Relaxed structures from a DFT study of these cases:
- N on Si's site near the interface of pseudomorphic Si0.75Ge0.25 on Si(001)
- N on Si's site with added H near the interface of pseudomorphic Si0.75Ge0.25 on Si(001)

They can include metastable forms and reference structures, such as a clean host or a free molecule. Learned potentials proposed many of the starting structures, and made any amorphous part.

A periodic cell (Ge30HSi210, charge +1), relaxed in r2SCAN:
241
Lattice="12.174 0 0 0 12.174 0 0 0 32.9198" pbc="T T T"
Si 7.91 0.605 0.703
Si 11.562 1.86 0.708
Si 3.03 3.039 0.73
Si 6.675 4.294 0.707
Ge 10.342 5.484 0.732
Si 1.83 6.697 0.728
Si 5.467 7.932 0.718
Ge 9.118 9.141 0.728
Ge 0.627 10.317 0.707
Si 4.266 11.57 0.727
Ge 0.01 0.032 2.102
Si 3.657 1.22 2.093
Ge 7.307 2.45 2.096
Si 10.966 3.64 2.119
Si 2.402 4.859 2.078
Si 6.101 6.116 2.07
Si 9.748 7.317 2.135
Si 1.229 8.49 2.124
Si 4.855 9.744 2.099
Si 8.471 10.984 2.101
Si 7.908 6.715 3.45
Si 1.862 0.615 3.479
Si 5.467 1.802 3.473
Si 9.16 3.035 3.487
Si 0.6 4.281 3.474
Ge 4.246 5.502 3.451
Si 11.579 7.901 3.488
Si 3.04 9.142 3.479
Si 6.669 10.357 3.472
Ge 10.305 11.573 3.508
Si 6.087 0.007 4.849
Si 7.293 8.521 4.802
Si 10.971 9.715 4.84
Si 2.464 10.979 4.836
Si 9.719 1.248 4.902
Ge 1.208 2.439 4.878
Ge 4.868 3.631 4.886
Ge 8.53 4.883 4.863
Si 0.002 6.083 4.867
Si 3.611 7.323 4.852
Si 7.887 0.643 6.23
Si 1.821 6.686 6.233
Ge 5.479 7.887 6.213
Ge 9.133 9.084 6.211
Ge 0.619 10.37 6.231
Si 4.261 11.618 6.21
Si 11.534 1.829 6.277
Si 3.029 3.052 6.29
Si 6.706 4.256 6.269
Si 10.38 5.469 6.259
Si 12.172 0.03 7.648
Si 3.655 1.227 7.625
Si 7.303 2.442 7.625
Si 10.957 3.653 7.643
Si 2.428 4.88 7.629
Si 6.079 6.056 7.63
Si 9.721 7.252 7.624
Si 1.208 8.501 7.589
Ge 4.881 9.787 7.606
Ge 8.537 10.978 7.62
Si 1.833 0.63 8.993
Si 5.476 1.855 8.984
Si 9.125 3.032 8.999
Si 0.613 4.267 9.004
Si 4.261 5.446 8.991
Si 7.904 6.651 8.978
Ge 11.554 7.916 9.005
Ge 3.006 9.144 9.003
Si 6.71 10.356 9.004
Si 10.375 11.576 9.026
Ge 6.116 0.027 10.377
Si 9.731 1.213 10.368
Si 1.252 2.453 10.36
Si 4.866 3.646 10.382
Si 8.486 4.845 10.355
Si 0.025 6.076 10.385
Ge 3.659 7.269 10.408
Ge 7.314 8.504 10.377
Si 10.952 9.762 10.411
Si 2.378 10.986 10.374
Ge 11.59 1.796 11.743
Ge 10.321 5.507 11.733
Si 7.95 0.626 11.785
Si 3.045 3.053 11.757
Si 6.688 4.255 11.751
Si 1.809 6.672 11.79
Si 5.498 7.873 11.791
Si 9.137 9.158 11.776
Si 0.607 10.341 11.767
Ge 4.222 11.577 11.759
Si 3.612 1.238 13.142
Si 7.322 2.452 13.122
Si 2.447 4.863 13.145
Si 9.699 7.334 13.136
Si 1.239 8.523 13.12
Si 8.529 10.969 13.149
Ge 10.956 3.657 13.171
Si 6.095 6.061 13.152
Ge 4.88 9.711 13.177
Si 0.01 12.134 13.158
Si 1.828 0.571 14.511
Ge 5.476 1.826 14.517
Si 9.094 3.068 14.529
Si 0.647 4.254 14.515
Si 4.264 5.474 14.519
Si 7.907 6.698 14.519
Ge 11.555 7.942 14.503
Si 3.021 9.103 14.544
Si 6.73 10.355 14.543
Si 10.354 11.552 14.511
Ge 9.719 1.217 15.9
Ge 1.23 2.414 15.909
Si 4.871 3.675 15.909
Si 8.513 4.884 15.897
Ge 0.02 6.068 15.917
Si 3.659 7.29 15.896
Si 7.315 8.519 15.892
Si 10.947 9.767 15.914
Si 2.433 10.939 15.892
Si 6.085 12.15 15.912
Si 7.881 0.591 17.291
Si 11.558 1.824 17.301
Si 3.076 3.049 17.288
Si 6.697 4.266 17.263
Si 10.328 5.46 17.279
Si 1.865 6.695 17.293
Si 5.487 7.911 17.251
Si 9.13 9.124 17.266
Si 0.609 10.352 17.264
Si 4.253 11.551 17.26
Si 3.663 1.208 18.631
Si 7.297 2.435 18.63
Si 10.95 3.649 18.647
Si 2.446 4.864 18.649
Si 6.086 6.086 18.623
Si 9.74 7.298 18.627
Si 1.226 8.524 18.628
Si 4.874 9.73 18.62
Si 8.515 10.942 18.637
Si 0.002 12.167 18.639
Si 1.831 0.608 19.992
Si 5.48 1.822 19.998
Si 9.122 3.036 19.995
Si 0.609 4.259 19.997
Si 4.272 5.475 20.001
Si 7.912 6.684 19.984
Si 11.572 7.901 19.982
Si 3.055 9.122 19.985
Si 6.691 10.338 19.996
Si 10.347 11.553 19.99
Si 9.738 1.207 21.347
Si 7.291 8.5 21.342
Si 10.96 9.725 21.342
Si 2.46 10.951 21.338
Si 1.22 2.433 21.356
Si 4.871 3.646 21.361
Si 8.517 4.861 21.354
Si 0.004 6.084 21.357
Si 3.656 7.301 21.356
Si 6.088 12.169 21.358
Si 7.918 0.611 22.713
Si 11.557 1.824 22.707
Si 3.043 3.043 22.72
Si 6.696 4.258 22.721
Si 10.348 5.467 22.71
Si 1.832 6.687 22.715
Si 5.477 7.907 22.723
Si 9.13 9.087 22.685
Si 0.636 10.314 22.681
Si 4.265 11.564 22.723
Si 8.474 10.91 24.027
Si 0.065 12.164 24.021
Si 3.649 1.218 24.081
Si 7.291 2.426 24.085
Si 10.969 3.649 24.082
Si 2.439 4.867 24.082
Si 6.083 6.083 24.085
Si 9.738 7.286 24.08
Si 1.23 8.51 24.078
Si 4.87 9.738 24.082
Si 10.453 11.251 25.216
Si 5.466 1.835 25.449
Si 9.103 3.119 25.423
Si 0.616 4.258 25.445
Si 4.258 5.48 25.448
Si 7.903 6.714 25.443
Si 11.582 7.865 25.43
Si 3.048 9.127 25.445
Si 1.833 0.602 25.457
Si 6.688 10.346 25.458
H 10.058 0.298 26.149
Si 6.074 0.01 26.803
Si 1.222 2.439 26.805
Si 4.863 3.658 26.812
Si 8.502 4.911 26.828
Si 0.008 6.067 26.82
Si 3.651 7.305 26.808
Si 7.296 8.525 26.814
Si 10.985 9.658 26.836
Si 2.444 10.952 26.809
Si 9.634 1.533 27.051
Si 7.842 0.62 28.238
Si 11.613 1.879 28.243
Si 3.043 3.049 28.178
Si 6.678 4.271 28.182
Si 10.344 5.491 28.18
Si 1.829 6.703 28.175
Si 5.471 7.915 28.173
Si 9.116 9.136 28.176
Si 0.623 10.356 28.174
Si 4.259 11.57 28.18
Si 3.648 1.226 29.542
Si 2.435 4.88 29.539
Si 6.073 6.095 29.543
Si 9.732 7.314 29.542
Si 1.22 8.529 29.541
Si 4.87 9.74 29.532
Si 12.171 12.171 29.547
Si 7.27 2.467 29.58
Si 10.955 3.699 29.587
Si 8.527 10.962 29.552
Si 1.827 0.614 30.906
Si 5.451 1.838 30.933
Si 9.119 3.052 30.92
Si 0.626 4.288 30.924
Si 4.252 5.488 30.912
Si 7.899 6.704 30.896
Si 11.563 7.919 30.892
Si 3.052 9.133 30.9
Si 6.687 10.353 30.9
Si 10.348 11.581 30.91
Si 10.952 9.741 32.24
Si 6.084 0.002 32.273
Si 9.739 1.227 32.279
Si 1.217 2.443 32.269
Si 4.845 3.668 32.288
Si 8.491 4.881 32.26
Si 0.018 6.116 32.27
Si 3.646 7.312 32.279
Si 7.274 8.522 32.257
Si 2.469 10.965 32.254

A periodic cell (Ge30HSi210, charge +1), relaxed in r2SCAN:
241
Lattice="12.174 0 0 0 12.174 0 0 0 32.9198" pbc="T T T"
Si 7.92 0.603 0.705
Si 11.571 1.859 0.71
Si 3.044 3.035 0.726
Si 6.684 4.29 0.707
Ge 10.351 5.48 0.732
Si 1.83 6.69 0.73
Si 5.473 7.931 0.725
Ge 9.128 9.142 0.733
Ge 0.637 10.32 0.713
Si 4.274 11.569 0.729
Ge 0.019 0.033 2.108
Si 3.665 1.219 2.095
Ge 7.316 2.447 2.098
Si 10.975 3.637 2.121
Si 2.414 4.853 2.076
Si 6.111 6.113 2.071
Si 9.756 7.314 2.135
Si 1.233 8.486 2.126
Si 4.862 9.744 2.103
Si 8.479 10.984 2.105
Si 1.871 0.614 3.483
Si 5.475 1.8 3.474
Si 9.169 3.033 3.49
Si 0.61 4.277 3.473
Ge 4.255 5.499 3.453
Si 7.917 6.713 3.451
Si 11.585 7.899 3.491
Si 3.045 9.138 3.48
Si 6.677 10.356 3.475
Ge 10.313 11.572 3.512
Si 7.302 8.519 4.803
Si 10.978 9.713 4.843
Si 2.471 10.976 4.838
Si 6.094 0.006 4.851
Si 9.727 1.247 4.905
Ge 1.217 2.438 4.882
Ge 4.876 3.628 4.888
Ge 8.539 4.881 4.864
Si 0.011 6.08 4.867
Si 3.619 7.321 4.853
Si 7.894 0.641 6.233
Si 1.83 6.684 6.234
Ge 5.487 7.885 6.215
Ge 9.141 9.082 6.213
Ge 0.626 10.368 6.233
Si 4.268 11.615 6.211
Si 11.542 1.827 6.28
Si 3.038 3.05 6.293
Si 6.714 4.253 6.271
Si 10.389 5.466 6.26
Si 0.006 0.028 7.65
Si 3.663 1.225 7.627
Si 7.31 2.44 7.628
Si 10.965 3.651 7.646
Si 2.436 4.878 7.631
Si 6.087 6.053 7.632
Si 9.73 7.25 7.626
Si 1.216 8.499 7.591
Ge 4.889 9.785 7.607
Ge 8.545 10.976 7.622
Si 1.841 0.628 8.995
Si 5.484 1.852 8.986
Si 9.133 3.03 9.002
Si 0.621 4.265 9.006
Si 4.269 5.444 8.993
Si 7.912 6.648 8.98
Ge 11.563 7.914 9.007
Ge 3.014 9.142 9.005
Si 6.718 10.353 9.006
Si 10.383 11.574 9.028
Ge 6.125 0.024 10.379
Si 9.739 1.211 10.371
Si 1.26 2.451 10.362
Si 4.874 3.643 10.384
Si 8.494 4.842 10.357
Si 0.033 6.074 10.387
Ge 3.667 7.267 10.409
Ge 7.322 8.502 10.379
Si 10.961 9.759 10.412
Si 2.386 10.984 10.376
Ge 11.598 1.794 11.745
Ge 10.329 5.504 11.735
Si 7.959 0.624 11.787
Si 3.053 3.05 11.759
Si 6.696 4.253 11.753
Si 1.817 6.67 11.791
Si 5.507 7.87 11.792
Si 9.146 9.155 11.777
Si 0.615 10.339 11.768
Ge 4.23 11.575 11.762
Si 3.62 1.236 13.145
Si 7.33 2.449 13.125
Si 2.455 4.86 13.146
Si 9.707 7.332 13.138
Si 1.247 8.52 13.121
Si 8.538 10.966 13.15
Ge 10.964 3.655 13.173
Si 6.103 6.058 13.154
Ge 4.888 9.708 13.178
Si 0.018 12.131 13.16
Si 1.837 0.568 14.513
Ge 5.485 1.824 14.52
Si 9.102 3.067 14.533
Si 0.655 4.252 14.517
Si 4.271 5.471 14.52
Si 7.915 6.695 14.521
Ge 11.563 7.939 14.504
Si 3.029 9.1 14.545
Si 6.74 10.351 14.543
Si 10.362 11.55 14.513
Ge 9.728 1.215 15.902
Ge 1.238 2.412 15.909
Si 4.88 3.674 15.913
Si 8.521 4.882 15.9
Ge 0.028 6.067 15.921
Si 3.665 7.287 15.896
Si 7.322 8.516 15.894
Si 10.956 9.764 15.915
Si 2.442 10.935 15.893
Si 6.095 12.146 15.912
Si 7.89 0.587 17.293
Si 11.567 1.82 17.303
Si 3.084 3.046 17.289
Si 6.706 4.267 17.268
Si 10.336 5.459 17.284
Si 1.872 6.695 17.297
Si 5.491 7.907 17.251
Si 9.139 9.121 17.266
Si 0.618 10.348 17.265
Si 4.265 11.546 17.259
Si 3.676 1.204 18.626
Si 7.306 2.433 18.631
Si 10.96 3.646 18.648
Si 6.095 6.088 18.629
Si 9.749 7.299 18.632
Si 1.232 8.523 18.634
Si 4.874 9.722 18.622
Si 8.523 10.937 18.637
Si 0.011 12.163 18.639
Si 2.454 4.862 18.65
Si 1.848 0.597 19.984
Si 5.489 1.819 19.999
Si 9.133 3.03 19.996
Si 0.618 4.258 19.999
Si 4.279 5.476 20.004
Si 7.921 6.694 19.991
Si 11.578 7.905 19.99
Si 3.056 9.126 19.997
Si 6.697 10.322 19.987
Si 10.356 11.545 19.99
Si 9.749 1.2 21.345
Si 1.248 2.424 21.339
Si 8.528 4.862 21.347
Si 6.085 12.149 21.339
Si 4.88 3.647 21.362
Si 0.013 6.085 21.359
Si 3.661 7.299 21.361
Si 7.309 8.508 21.361
Si 10.967 9.727 21.358
Si 2.45 10.952 21.357
Si 7.921 0.558 22.686
Si 11.6 1.788 22.684
Si 3.054 3.04 22.723
Si 6.711 4.263 22.715
Si 10.348 5.475 22.709
Si 1.835 6.693 22.723
Si 5.485 7.908 22.724
Si 9.139 9.115 22.717
Si 0.622 10.336 22.714
Si 4.271 11.56 22.722
Si 7.267 2.382 24.023
Si 11.031 3.641 24.023
Si 3.661 1.215 24.083
Si 2.441 4.867 24.083
Si 6.081 6.078 24.088
Si 9.76 7.298 24.087
Si 1.231 8.518 24.084
Si 4.875 9.735 24.085
Si 8.531 10.937 24.085
Si 0.02 12.159 24.08
Si 9.244 2.726 25.216
Si 1.838 0.603 25.447
Si 7.893 6.774 25.428
Si 11.581 7.908 25.447
Si 3.05 9.134 25.448
Si 6.692 10.367 25.445
Si 10.373 11.519 25.436
Si 5.48 1.823 25.457
Si 0.626 4.251 25.459
Si 4.257 5.485 25.452
H 8.807 3.957 26.114
Si 6.083 0.004 26.817
Si 9.775 1.139 26.843
Si 1.236 2.428 26.812
Si 4.868 3.66 26.803
Si 0.013 6.088 26.807
Si 3.654 7.311 26.812
Si 7.296 8.567 26.83
Si 10.975 9.718 26.822
Si 2.443 10.957 26.813
Si 8.422 5.179 27.049
Si 7.903 0.611 28.178
Si 11.589 1.834 28.181
Si 3.055 3.046 28.18
Si 6.633 4.268 28.242
Si 10.401 5.517 28.238
Si 1.834 6.701 28.178
Si 5.472 7.923 28.178
Si 9.138 9.147 28.183
Si 0.621 10.352 28.177
Si 4.26 11.57 28.182
Si 0.013 0.003 29.542
Si 3.659 1.224 29.545
Si 2.441 4.876 29.538
Si 1.228 8.53 29.542
Si 4.874 9.745 29.54
Si 7.313 2.432 29.556
Si 10.959 3.646 29.56
Si 6.058 6.119 29.576
Si 9.741 7.341 29.573
Si 8.527 10.97 29.55
Si 1.835 0.615 30.908
Si 5.478 1.829 30.916
Si 9.13 3.045 30.918
Si 0.623 4.268 30.906
Si 4.241 5.489 30.932
Si 7.906 6.706 30.913
Si 11.581 7.928 30.911
Si 3.057 9.132 30.905
Si 6.696 10.355 30.903
Si 10.36 11.582 30.902
Si 10.961 9.751 32.248
Si 6.093 0.001 32.275
Si 9.75 1.222 32.28
Si 1.226 2.44 32.27
Si 4.863 3.657 32.28
Si 8.501 4.873 32.261
Si 0.024 6.101 32.262
Si 3.646 7.316 32.292
Si 7.28 8.527 32.266
Si 2.477 10.966 32.256

A periodic cell (Ge30HSi210, net moment 1 μB), relaxed in r2SCAN:
241
Lattice="12.174 0 0 0 12.174 0 0 0 32.9198" pbc="T T T"
Si 7.912 0.609 0.697
Si 11.561 1.866 0.703
Si 3.033 3.041 0.72
Si 6.675 4.296 0.7
Ge 10.34 5.487 0.726
Si 1.815 6.698 0.73
Si 5.463 7.938 0.719
Ge 9.118 9.149 0.727
Ge 0.629 10.331 0.712
Si 4.266 11.576 0.722
Ge 0.012 0.043 2.105
Si 3.655 1.225 2.09
Ge 7.306 2.453 2.091
Si 10.966 3.644 2.115
Si 2.404 4.859 2.072
Si 6.101 6.118 2.064
Si 9.747 7.32 2.129
Si 1.221 8.494 2.124
Si 4.852 9.75 2.098
Si 8.47 10.99 2.099
Ge 4.247 5.503 3.447
Si 7.908 6.717 3.445
Si 1.864 0.621 3.481
Si 5.467 1.805 3.469
Si 9.16 3.037 3.484
Si 0.601 4.282 3.469
Si 11.574 7.905 3.489
Si 3.036 9.143 3.476
Si 6.668 10.361 3.47
Ge 10.305 11.577 3.507
Si 6.086 0.01 4.847
Si 3.61 7.325 4.848
Si 7.293 8.523 4.798
Si 10.969 9.718 4.84
Si 2.463 10.98 4.834
Si 9.719 1.252 4.901
Ge 1.209 2.444 4.879
Ge 4.868 3.632 4.883
Ge 8.53 4.885 4.859
Si 0.002 6.084 4.863
Si 7.887 0.644 6.229
Si 1.822 6.686 6.23
Ge 5.479 7.888 6.211
Ge 9.132 9.085 6.21
Ge 0.618 10.37 6.23
Si 4.26 11.618 6.208
Si 11.534 1.829 6.276
Si 3.031 3.054 6.29
Si 6.707 4.256 6.267
Si 10.381 5.468 6.256
Si -0.001 0.03 7.646
Si 3.656 1.227 7.624
Si 7.303 2.442 7.625
Si 10.958 3.654 7.642
Si 2.429 4.881 7.629
Si 6.08 6.056 7.628
Si 9.722 7.252 7.622
Si 1.209 8.501 7.587
Ge 4.882 9.788 7.604
Ge 8.537 10.979 7.619
Si 1.834 0.629 8.992
Si 5.478 1.853 8.983
Si 9.127 3.03 8.999
Si 0.614 4.265 9.003
Si 4.263 5.445 8.991
Si 7.905 6.649 8.977
Ge 11.556 7.914 9.004
Ge 3.007 9.143 9.002
Si 6.711 10.355 9.004
Si 10.376 11.575 9.025
Ge 6.118 0.025 10.377
Si 9.733 1.211 10.369
Si 1.253 2.451 10.36
Si 4.868 3.643 10.382
Si 8.488 4.843 10.355
Si 0.027 6.074 10.384
Ge 3.661 7.267 10.408
Ge 7.316 8.502 10.376
Si 10.955 9.759 10.409
Si 2.38 10.984 10.374
Ge 11.592 1.793 11.744
Ge 10.323 5.503 11.733
Si 7.953 0.623 11.786
Si 3.047 3.049 11.756
Si 6.69 4.252 11.751
Si 1.812 6.668 11.789
Si 5.501 7.869 11.791
Si 9.141 9.154 11.775
Si 0.61 10.338 11.766
Ge 4.224 11.574 11.761
Si 3.615 1.235 13.144
Si 7.325 2.448 13.124
Si 2.449 4.858 13.144
Si 9.701 7.33 13.137
Si 1.242 8.518 13.12
Si 8.534 10.964 13.148
Ge 10.958 3.654 13.173
Si 6.098 6.057 13.153
Ge 4.883 9.707 13.177
Si 0.013 12.13 13.159
Si 1.832 0.566 14.512
Ge 5.48 1.822 14.52
Si 9.097 3.064 14.533
Si 0.65 4.25 14.517
Si 4.266 5.467 14.518
Si 7.91 6.693 14.52
Ge 11.558 7.937 14.504
Si 3.024 9.097 14.544
Si 6.737 10.348 14.541
Si 10.358 11.548 14.513
Ge 9.723 1.212 15.903
Ge 1.234 2.409 15.91
Si 4.876 3.672 15.912
Si 8.517 4.88 15.901
Ge 0.023 6.064 15.921
Si 3.66 7.282 15.894
Si 7.317 8.512 15.894
Si 10.951 9.761 15.915
Si 2.437 10.932 15.892
Si 6.093 12.141 15.91
Si 5.486 7.9 17.25
Si 7.885 0.583 17.294
Si 11.563 1.817 17.305
Si 3.081 3.043 17.289
Si 6.702 4.263 17.269
Si 10.331 5.456 17.286
Si 1.868 6.691 17.298
Si 9.134 9.117 17.267
Si 0.614 10.345 17.266
Si 4.263 11.54 17.255
Si 3.677 1.198 18.621
Si 7.303 2.429 18.633
Si 6.092 6.084 18.631
Si 9.744 7.295 18.635
Si 1.227 8.52 18.636
Si 4.869 9.714 18.619
Si 8.519 10.933 18.638
Si 0.007 12.159 18.641
Si 10.955 3.643 18.651
Si 2.451 4.859 18.652
Si 1.851 0.591 19.978
Si 5.486 1.813 19.999
Si 9.129 3.026 19.999
Si 0.616 4.253 20
Si 4.275 5.471 20.006
Si 7.917 6.688 19.996
Si 11.573 7.902 19.994
Si 3.052 9.121 19.999
Si 6.69 10.313 19.983
Si 10.351 11.544 19.993
Si 1.25 2.414 21.331
Si 6.082 12.139 21.333
Si 9.744 1.197 21.351
Si 4.88 3.642 21.364
Si 8.525 4.858 21.354
Si 0.006 6.08 21.361
Si 3.657 7.296 21.364
Si 7.304 8.505 21.364
Si 10.959 9.725 21.362
Si 2.445 10.948 21.358
Si 7.909 0.558 22.685
Si 11.602 1.791 22.679
Si 3.051 3.038 22.721
Si 6.707 4.258 22.724
Si 10.346 5.469 22.716
Si 1.829 6.689 22.724
Si 5.48 7.906 22.729
Si 9.132 9.113 22.724
Si 0.617 10.336 22.717
Si 4.266 11.56 22.72
Si 7.273 2.374 24.02
Si 11.025 3.624 24.015
Si 3.659 1.215 24.083
Si 2.435 4.864 24.085
Si 6.083 6.078 24.092
Si 9.747 7.29 24.089
Si 1.223 8.514 24.085
Si 4.87 9.738 24.087
Si 8.524 10.94 24.085
Si 0.01 12.16 24.079
Si 9.25 2.704 25.19
Si 1.832 0.605 25.443
Si 7.885 6.778 25.441
Si 11.574 7.896 25.447
Si 3.043 9.135 25.448
Si 6.685 10.378 25.448
Si 10.366 11.517 25.44
Si 5.478 1.837 25.452
Si 0.613 4.25 25.452
Si 4.253 5.487 25.45
H 8.824 3.959 26.122
Si 6.076 0.019 26.814
Si 9.768 1.137 26.823
Si 1.225 2.43 26.809
Si 4.865 3.666 26.805
Si 0 6.078 26.808
Si 3.645 7.314 26.812
Si 7.289 8.572 26.822
Si 10.968 9.711 26.815
Si 2.436 10.96 26.809
Si 8.402 5.205 27.07
Si 7.903 0.622 28.172
Si 11.571 1.839 28.173
Si 3.045 3.054 28.174
Si 6.625 4.288 28.243
Si 10.379 5.533 28.239
Si 1.82 6.705 28.174
Si 5.468 7.925 28.175
Si 9.129 9.148 28.179
Si 0.611 10.353 28.172
Si 4.254 11.578 28.176
Si 0.003 0.009 29.532
Si 3.65 1.231 29.539
Si 7.301 2.442 29.544
Si 10.948 3.656 29.547
Si 2.429 4.882 29.536
Si 1.218 8.534 29.539
Si 4.865 9.749 29.533
Si 8.52 10.976 29.539
Si 6.042 6.12 29.577
Si 9.739 7.347 29.572
Si 1.824 0.622 30.901
Si 5.471 1.838 30.909
Si 9.119 3.053 30.907
Si 0.609 4.275 30.899
Si 4.225 5.502 30.934
Si 7.896 6.713 30.903
Si 11.571 7.943 30.914
Si 3.047 9.138 30.901
Si 6.689 10.361 30.895
Si 10.35 11.589 30.895
Si 10.955 9.764 32.248
Si 6.083 0.008 32.267
Si 9.74 1.231 32.27
Si 1.215 2.449 32.263
Si 4.851 3.664 32.274
Si 8.49 4.881 32.253
Si 0.013 6.11 32.257
Si 3.63 7.325 32.294
Si 7.271 8.531 32.258
Si 2.467 10.974 32.25
